Relaxed structures from a DFT study of the gas-phase abstraction SiH3N(CH3)2 + CH3 → SiH2N(CH3)2 + CH4

They can include metastable forms and fragments. Learned potentials proposed many of the starting structures.

A free molecule (2 C, 8 H, 1 N and 1 Si atoms, doublet), relaxed in ωB97X-D3(BJ):
12
pbc="F F F"
C -0.016 0.478 -1.307
H -0.074 -0.373 -2.012
H 0.93 1.014 -1.503
H -0.846 1.165 -1.527
N -0.075 0.044 0.076
C 0.996 -0.856 0.461
H 0.898 -1.135 1.52
H 1.978 -0.367 0.328
H 0.995 -1.783 -0.143
Si -1.52 0.177 1.003
H -2.144 1.492 0.659
H -1.122 0.143 2.445
